Relaxed surfaces of Pr2InH2 (I4/mmm)

Miller indices refer to the conventional cell with roughly a = 4.0 Å, c = 12.4 Å. A slab's termination, or an adsorbate's site, needn't be the most stable one. Unless it was free, the lattice is the bulk crystal's, which may come from another functional.

A (103) slab (10 H, 5 In and 10 Pr atoms), relaxed in r2SCAN:
25
Lattice="4.0266 0 0 -2.0133 8.7115 0 0 0 28.6175" pbc="T T F"
H 2.013 1.829 7.598
Pr 0 8.305 8.447
Pr 0 3.003 8.514
In 2.013 5.654 8.622
H 0 0.658 9.086
H 0 8.136 10.71
In 2.013 3.105 11.206
Pr 0 5.869 11.394
Pr 0 0.375 11.547
H 2.013 6.783 12.231
H 0 5.396 13.684
Pr 0 3.063 14.052
In 2.013 0.336 14.309
Pr 2.013 6.321 14.565
H 2.013 3.988 14.933
H 0 2.601 16.387
Pr 0 0.297 17.07
Pr 2.013 3.515 17.223
In 0 6.279 17.411
H 2.013 1.248 17.908
H 0 0.014 19.531
In 0 3.73 19.996
Pr 2.013 6.381 20.103
Pr 2.013 1.079 20.17
H 0 7.555 21.019

A (102) slab (28 H, 14 In and 28 Pr atoms), relaxed in r2SCAN:
70
Lattice="4.0266 0 0 0 29.8323 0 0 0 27.4226" pbc="T T F"
H 2.013 17.147 7.644
H 2.013 2.514 7.78
In 2.013 21.029 8.166
Pr 0 18.425 8.306
Pr 0 3.555 8.607
Pr 2.013 0.346 8.859
Pr 2.013 15.18 8.964
H 0 1.452 9.444
H 0 8.887 9.409
H 0 16.31 9.424
In 0 27.657 9.381
H 0 23.963 9.467
In 0 12.68 9.658
Pr 2.013 24.95 9.961
Pr 2.013 10.099 10.094
Pr 0 6.848 10.594
Pr 0 21.927 10.572
In 2.013 19.11 10.931
H 2.013 0.449 11.147
In 2.013 4.194 11.113
H 2.013 7.936 11.117
H 2.013 15.418 11.23
H 2.013 22.96 11.248
Pr 0 1.507 11.877
Pr 0 16.492 11.871
Pr 2.013 28.086 12.12
Pr 2.013 13.298 12.332
In 0 10.57 12.805
In 0 25.439 12.759
H 0 29.161 12.765
H 0 6.825 12.88
H 0 14.366 12.94
H 0 21.776 12.93
Pr 2.013 7.943 13.544
Pr 2.013 22.847 13.629
Pr 0 19.576 13.794
Pr 0 4.648 13.879
H 2.013 5.766 14.543
H 2.013 20.648 14.492
H 2.013 28.058 14.482
In 2.013 2.021 14.617
H 2.013 13.262 14.657
In 2.013 16.984 14.664
Pr 0 29.126 15.091
Pr 0 14.337 15.303
Pr 2.013 11.084 15.546
Pr 2.013 25.932 15.551
H 0 19.464 16.175
H 0 27.005 16.193
H 0 4.655 16.306
In 0 8.398 16.31
H 0 12.142 16.275
In 0 23.314 16.491
Pr 2.013 5.744 16.829
Pr 2.013 20.497 16.85
Pr 0 2.492 17.329
Pr 0 17.474 17.461
In 2.013 29.744 17.764
H 2.013 3.705 18.013
H 2.013 11.14 17.979
In 2.013 14.766 18.041
H 2.013 18.461 17.955
H 2.013 26.114 17.999
Pr 0 27.243 18.459
Pr 0 12.245 18.564
Pr 2.013 9.037 18.816
Pr 2.013 23.999 19.116
In 0 21.394 19.257
H 0 10.077 19.642
H 0 25.277 19.779

A (116) slab (14 H, 7 In and 14 Pr atoms), relaxed in r2SCAN:
35
Lattice="5.6945 0 0 0 10.6005 0 0 0 26.0151" pbc="T T F"
Pr 0 4.652 7.846
H 1.303 6.55 7.844
H 4.392 6.55 7.844
In 0 1.317 8.145
Pr 0 8.503 8.304
In 2.847 9.759 9.422
Pr 2.847 2.45 9.513
H 1.446 4.389 9.576
H 4.249 4.389 9.576
Pr 2.847 6.334 9.651
Pr 0 0.24 11.24
In 0 7.416 11.329
H 1.471 2.136 11.378
H 4.223 2.136 11.378
Pr 0 4.02 11.493
Pr 2.847 8.533 12.731
In 2.847 5.141 13.008
H 1.498 10.441 13.008
H 4.196 10.441 13.008
Pr 2.847 1.749 13.284
Pr 0 6.263 14.522
H 1.471 8.147 14.637
H 4.223 8.147 14.637
In 0 2.866 14.686
Pr 0 10.042 14.775
Pr 2.847 3.948 16.364
H 1.446 5.893 16.439
H 4.249 5.893 16.439
Pr 2.847 7.832 16.502
In 2.847 0.523 16.593
Pr 0 1.779 17.712
In 0 8.966 17.87
H 1.303 3.732 18.171
H 4.392 3.732 18.171
Pr 0 5.63 18.169

A (105) slab (24 H, 12 In and 24 Pr atoms), relaxed in r2SCAN:
60
Lattice="4.0266 0 0 0 23.7271 0 0 0 28.3442" pbc="T T F"
H 2.013 4.848 8.142
H 0 17.005 8.15
In 0 23.563 8.128
Pr 2.013 2.478 8.397
Pr 0 14.733 8.543
Pr 2.013 17.811 9.24
H 0 3.318 9.266
Pr 0 5.728 9.253
H 2.013 15.391 9.372
In 0 20.523 9.717
In 2.013 8.314 9.94
Pr 0 11.013 10.392
H 0 13.426 10.431
H 2.013 1.651 10.505
Pr 2.013 22.987 10.662
Pr 0 2.365 11.535
H 2.013 11.715 11.456
Pr 2.013 14.132 11.501
H 0 23.725 11.724
In 0 16.865 11.766
In 2.013 5.1 11.927
H 0 10.138 12.527
Pr 2.013 19.605 12.53
Pr 0 7.732 12.614
H 2.013 21.956 12.767
H 2.013 8.414 13.629
Pr 2.013 10.763 13.662
H 0 20.235 13.664
Pr 0 22.631 13.819
In 2.013 1.647 14.149
In 0 13.444 14.196
Pr 2.013 16.187 14.526
Pr 0 4.328 14.682
H 0 6.676 14.716
H 2.013 18.583 14.681
H 0 16.862 15.577
Pr 2.013 7.358 15.73
H 2.013 4.953 15.817
Pr 0 19.212 15.814
In 0 9.99 16.417
H 2.013 15.093 16.62
In 2.013 21.953 16.579
Pr 0 0.959 16.843
Pr 2.013 12.726 16.809
H 0 3.375 16.888
Pr 0 15.831 17.682
H 0 13.44 17.839
H 2.013 1.664 17.914
Pr 2.013 4.078 17.952
In 0 6.777 18.405
In 2.013 18.295 18.628
H 0 23.427 18.972
Pr 2.013 9.363 19.092
H 2.013 11.773 19.079
Pr 0 21.007 19.105
Pr 2.013 0.358 19.801
Pr 0 12.612 19.948
H 0 10.243 20.202
In 2.013 15.255 20.216
H 2.013 21.813 20.194
